Relaxed crystal structures

SrCeCu2O4 (C2/c), relaxed in r2SCAN:
{"group": "C2/c", "cell": {"a": 12.081, "b": 7.49, "c": 6.446, "beta": 110.21}, "sites": [["Ce", "4e", 0, 0.1251, 0.25], ["Sr", "4e", 0, 0.6233, 0.25], ["Cu", "8f", 0.2489, 0.1301, 0.7309], ["O", "8f", 0.0915, 0.1065, 0.6305], ["O", "8f", 0.0943, 0.6506, 0.6612]]}

Sr3BeO3Te (P63/mmc), relaxed in r2SCAN:
{"group": "P6_3/mmc", "cell": {"a": 5.516, "c": 13.567}, "sites": [["Te", "2a", 0, 0, 0], ["Sr", "2b", 0, 0, 0.25], ["Be", "2c", "1/3", "2/3", 0.25], ["Sr", "4f", "1/3", "2/3", 0.624], ["O", "6h", 0.4935, 0.987, 0.25]]}
